Relaxed structures: amorphous Al0.7Ba0.3O0.82N0.35 on GaN

The learned potential PET-MAD made the insulator by melting and quenching. DFT then relaxed each cell, the stacks only partly.

A periodic stack with two interfaces, and hydrogen caps where the channel is cut (Al40Ba17Ga120H18N142O53), relaxed in r2SCAN:
390
Lattice="9.5674 5.5237 0 -9.5674 5.5237 0 0 0 50.8927" pbc="T T T"
Ga 1.603 2.746 0.024
Ga -1.717 2.834 0.025
Ga 3.126 5.461 0.015
Ga 6.325 5.541 0.024
Ga -0.006 5.55 -0.005
Ga -3.171 5.662 -0.001
Ga -1.519 8.284 0.188
N -0.065 1.828 0.522
N -6.399 7.258 0.509
N 4.746 4.597 0.629
N -1.619 4.654 0.635
N 0.117 7.385 0.649
N 6.256 7.419 0.565
N 1.549 4.551 0.681
N 7.939 4.629 0.679
N -4.698 4.673 0.679
N 3.18 7.267 0.71
N -3.164 7.444 0.693
N 1.531 10.147 0.697
Ga -6.373 7.343 2.526
Ga -0.006 1.834 2.554
Ga -7.981 4.609 2.611
Ga -4.77 4.615 2.601
Ga -1.601 4.616 2.585
Ga 1.59 4.6 2.606
Ga 4.776 4.596 2.571
Ga 7.971 4.613 2.613
Ga 3.188 7.348 2.619
Ga -3.198 7.375 2.61
Ga 0.03 7.365 2.594
Ga 6.35 7.373 2.559
N 0 0 3.237
N -4.784 2.762 3.237
N -1.595 2.762 3.237
N 1.595 2.762 3.237
N 4.784 2.762 3.237
N -6.378 5.524 3.237
N -3.189 5.524 3.237
N 0 5.524 3.237
N 3.189 5.524 3.237
N 6.378 5.524 3.237
N -1.595 8.286 3.237
N 1.595 8.286 3.237
Ga 0 0 5.194
Ga -4.784 2.762 5.194
Ga -1.595 2.762 5.194
Ga 1.595 2.762 5.194
Ga 4.784 2.762 5.194
Ga -6.378 5.524 5.194
Ga -3.189 5.524 5.194
Ga 0 5.524 5.194
Ga 3.189 5.524 5.194
Ga 6.378 5.524 5.194
Ga -1.595 8.286 5.194
Ga 1.595 8.286 5.194
N -3.189 1.841 5.835
N 0 1.841 5.835
N 3.189 1.841 5.835
N -7.973 4.603 5.835
N -4.784 4.603 5.835
N -1.595 4.603 5.835
N 1.595 4.603 5.835
N 4.784 4.603 5.835
N 7.973 4.603 5.835
N -3.189 7.365 5.835
N 0 7.365 5.835
N 3.189 7.365 5.835
Ga -3.189 1.841 7.792
Ga 0 1.841 7.792
Ga 3.189 1.841 7.792
Ga -7.973 4.603 7.792
Ga -4.784 4.603 7.792
Ga -1.595 4.603 7.792
Ga 1.595 4.603 7.792
Ga 4.784 4.603 7.792
Ga 7.973 4.603 7.792
Ga -3.189 7.365 7.792
Ga 0 7.365 7.792
Ga 3.189 7.365 7.792
N 0 0 8.432
N -4.784 2.762 8.432
N -1.595 2.762 8.432
N 1.595 2.762 8.432
N 4.784 2.762 8.432
N -6.378 5.524 8.432
N -3.189 5.524 8.432
N 0 5.524 8.432
N 3.189 5.524 8.432
N 6.378 5.524 8.432
N -1.595 8.286 8.432
N 1.595 8.286 8.432
Ga 0 0 10.389
Ga -4.784 2.762 10.389
Ga -1.595 2.762 10.389
Ga 1.595 2.762 10.389
Ga 4.784 2.762 10.389
Ga -6.378 5.524 10.389
Ga -3.189 5.524 10.389
Ga 0 5.524 10.389
Ga 3.189 5.524 10.389
Ga 6.378 5.524 10.389
Ga -1.595 8.286 10.389
Ga 1.595 8.286 10.389
N -3.189 1.841 11.029
N 0 1.841 11.029
N 3.189 1.841 11.029
N -7.973 4.603 11.029
N -4.784 4.603 11.029
N -1.595 4.603 11.029
N 1.595 4.603 11.029
N 4.784 4.603 11.029
N 7.973 4.603 11.029
N -3.189 7.365 11.029
N 0 7.365 11.029
N 3.189 7.365 11.029
H -3.189 1.841 12.049
H 0 1.841 12.049
H 3.189 1.841 12.049
H -7.973 4.603 12.049
H -1.595 4.603 12.049
H 4.784 4.603 12.049
H -3.189 7.365 12.049
H 0 7.365 12.049
H 3.189 7.365 12.049
H -3.189 1.841 16.009
H 0 1.841 16.009
H 3.189 1.841 16.009
H -7.973 4.603 16.009
H -1.595 4.603 16.009
H 4.784 4.603 16.009
H -3.189 7.365 16.009
H 0 7.365 16.009
H 3.189 7.365 16.009
N -3.189 1.841 17.029
N 0 1.841 17.029
N 3.189 1.841 17.029
N -7.973 4.603 17.029
N -4.784 4.603 17.029
N -1.595 4.603 17.029
N 1.595 4.603 17.029
N 4.784 4.603 17.029
N 7.973 4.603 17.029
N -3.189 7.365 17.029
N 0 7.365 17.029
N 3.189 7.365 17.029
Ga 0 0 17.669
Ga -4.784 2.762 17.669
Ga -1.595 2.762 17.669
Ga 1.595 2.762 17.669
Ga 4.784 2.762 17.669
Ga -6.378 5.524 17.669
Ga -3.189 5.524 17.669
Ga 0 5.524 17.669
Ga 3.189 5.524 17.669
Ga 6.378 5.524 17.669
Ga -1.595 8.286 17.669
Ga 1.595 8.286 17.669
N 0 0 19.626
N -4.784 2.762 19.626
N -1.595 2.762 19.626
N 1.595 2.762 19.626
N 4.784 2.762 19.626
N -6.378 5.524 19.626
N -3.189 5.524 19.626
N 0 5.524 19.626
N 3.189 5.524 19.626
N 6.378 5.524 19.626
N -1.595 8.286 19.626
N 1.595 8.286 19.626
Ga -3.189 1.841 20.266
Ga 0 1.841 20.266
Ga 3.189 1.841 20.266
Ga -7.973 4.603 20.266
Ga -4.784 4.603 20.266
Ga -1.595 4.603 20.266
Ga 1.595 4.603 20.266
Ga 4.784 4.603 20.266
Ga 7.973 4.603 20.266
Ga -3.189 7.365 20.266
Ga 0 7.365 20.266
Ga 3.189 7.365 20.266
N -3.189 1.841 22.223
N 0 1.841 22.223
N 3.189 1.841 22.223
N -7.973 4.603 22.223
N -4.784 4.603 22.223
N -1.595 4.603 22.223
N 1.595 4.603 22.223
N 4.784 4.603 22.223
N 7.973 4.603 22.223
N -3.189 7.365 22.223
N 0 7.365 22.223
N 3.189 7.365 22.223
Ga 0 0 22.863
Ga -4.784 2.762 22.863
Ga -1.595 2.762 22.863
Ga 1.595 2.762 22.863
Ga 4.784 2.762 22.863
Ga -6.378 5.524 22.863
Ga -3.189 5.524 22.863
Ga 0 5.524 22.863
Ga 3.189 5.524 22.863
Ga 6.378 5.524 22.863
Ga -1.595 8.286 22.863
Ga 1.595 8.286 22.863
N 0 0 24.82
N -4.784 2.762 24.82
N -1.595 2.762 24.82
N 1.595 2.762 24.82
N 4.784 2.762 24.82
N -6.378 5.524 24.82
N -3.189 5.524 24.82
N 0 5.524 24.82
N 3.189 5.524 24.82
N 6.378 5.524 24.82
N -1.595 8.286 24.82
N 1.595 8.286 24.82
Ga 0.004 1.853 25.45
Ga -7.963 4.597 25.441
Ga -1.594 4.606 25.445
Ga 7.962 4.612 25.429
Ga 0.017 7.362 25.434
Ga 3.195 1.847 25.455
Ga -4.777 4.591 25.469
Ga 1.612 4.605 25.489
Ga 4.773 4.608 25.512
Ga -3.203 7.36 25.455
Ga 3.201 7.357 25.499
Ga 6.366 7.364 25.468
N 0.002 1.852 27.416
N -7.937 4.61 27.402
N -4.753 4.594 27.445
N -1.578 4.608 27.389
N 1.613 4.59 27.441
N -6.355 7.362 27.394
N -3.173 7.352 27.422
N 0.043 7.36 27.407
N 3.22 7.373 27.429
N 6.361 7.37 27.408
N -1.589 10.122 27.386
N 4.774 4.606 27.459
Ga -1.566 8.274 27.848
Ga 0.018 0.011 27.919
Ga -1.607 2.755 27.981
Ga -6.335 5.534 27.956
Ga 0.033 5.504 27.986
Ga 1.616 2.758 28.074
Ga 4.779 2.79 28.136
Ga -3.16 5.502 28.08
Ga 6.346 5.53 28.11
Ga 1.65 8.277 28.072
Ga 4.787 8.273 28.154
Ga 3.19 5.523 28.302
O -1.798 2.979 29.834
O 0.061 10.746 29.793
O 1.797 2.533 29.866
O -0.277 5.666 29.879
N 6.715 5.689 29.942
O -6.365 5.447 29.999
N -4.747 7.985 29.999
O -1.581 8.298 29.97
N 1.582 8.348 30.003
N -4.728 2.814 30.141
N -3.108 5.511 30.069
N 3.014 5.713 30.105
Al -1.512 10.153 30.318
Al -3.162 7.328 30.412
Al -7.987 4.629 30.536
Al -6.343 7.314 30.538
Al -3.069 1.855 30.58
Al -1.556 4.578 30.597
Al 0.08 7.297 30.602
Al 3.208 7.393 30.659
Al -4.642 4.599 30.816
Ba 1.792 4.452 31.919
O 2.903 1.801 32.236
O -1.038 4.197 32.219
O -2.641 1.905 32.267
N 1.333 10.239 32.311
N 0.06 7.267 32.384
O 2.935 7.646 32.43
O -4.521 4.838 32.511
Al 1.378 8.46 32.583
Al -1.294 2.638 33.053
Al -7.852 6.3 33.101
O 0.413 2.033 33.353
Ba 4.994 8.097 33.867
Ba -4.744 6.994 34.017
Ba -1.061 5.984 34.288
O -7.038 6.121 34.639
N -1.494 2.857 34.922
O 7.765 5.317 34.874
Al 0.419 2.931 34.963
O 1.194 4.451 34.976
O -2.666 7.742 35.257
Al -2.433 9.434 35.744
Al -1.227 1.117 35.77
O 0.596 1.61 36.218
Al -7.316 6.323 36.319
N -4.307 3.417 36.372
N 5.44 4.489 36.488
Al -2.444 3.314 36.569
Ba 2.309 5.999 36.736
O -0.978 9.15 36.798
N 4.467 7.603 36.927
O -6.033 7.336 37.014
O -7.412 4.633 37.058
N -2.144 1.544 37.324
O -1.555 4.63 37.287
Al 5.738 6.128 37.289
Al -5.742 3.832 37.447
Al 4.399 3.352 37.525
Al 0.473 9.49 37.686
Ba -1.986 7.046 38.025
O 0.937 7.855 38.229
O 3.089 4.252 38.345
Ba 0.165 3.175 38.688
O -0.125 10.76 38.778
Al 7.901 6.139 38.933
O -5.267 4.405 38.977
O -4.15 8.453 38.967
O 6.155 5.642 39.074
Al 1.05 7.239 39.899
O 1.336 5.481 39.999
Ba -5.591 6.635 39.967
Al 2.711 4.335 40.117
Al 5.657 4.272 40.147
O -1.347 1.609 40.335
Ba 5.05 7.978 40.259
O 1.952 2.761 40.494
O -0.634 7.258 40.475
O 2.397 8.088 40.613
N 4.191 4.793 41.132
O -2.499 9.455 41.14
Ba -8.626 5.611 41.153
O -3.287 6.573 41.324
Al -1.971 7.814 41.478
N -5.575 4.549 42.343
Ba -0.113 5.073 42.347
Al -3.868 5.269 42.34
Al 2.751 8.629 42.261
O -2.612 3.975 42.571
Ba 7.455 6.372 42.748
Al 3.922 5.334 42.853
O 3.592 7.169 42.971
N 1.179 9.124 42.951
O -1.431 7.666 43.121
O 0.229 0.783 43.632
O 2.687 4.562 43.888
O 5.302 5.658 44.038
Al 0.107 8.028 43.953
O -3.869 5.69 44.135
Al -2.908 4.087 44.337
Al -5.515 4.704 44.322
Al 1.015 10.356 44.316
N 0.487 6.367 44.571
Al 4.453 7.196 44.596
N -4.372 3.254 45.017
Ba -2.963 8.111 44.984
Ba 1.643 2.313 45.105
O -1.415 4.07 45.203
N -6.991 5.264 45.228
Al 2.025 5.633 45.208
O -0.158 9.299 45.222
O 3.319 6.668 45.831
Al -0.41 5.396 45.887
N 1.208 4.624 46.557
O -1.678 6.329 46.719
Ba 1.796 8.995 47.206
O -2.643 8.86 47.356
Ba 4.62 4.904 47.462
Ba -3.211 4.047 47.589
Al -2.085 7.241 48.161
Al 1.281 4.628 48.376
Al -1.723 9.947 48.525
N 9.371 5.492 48.838
Al -0.195 1.77 48.909
O -1.642 2.697 49.028
O 1.205 2.849 48.994
O 2.819 5.25 49.08
O 6.456 5.369 49.081
O -0.02 5.543 49.075
O -3.092 6.087 49.064
O -1.196 8.361 49.241
N -6.346 3.664 49.559
Ga -4.781 8.277 50.711
Ga -6.376 5.302 50.8
Ga -0.033 10.955 50.833
Ga 1.767 8.355 50.877
Ga 4.575 8.393 50.859
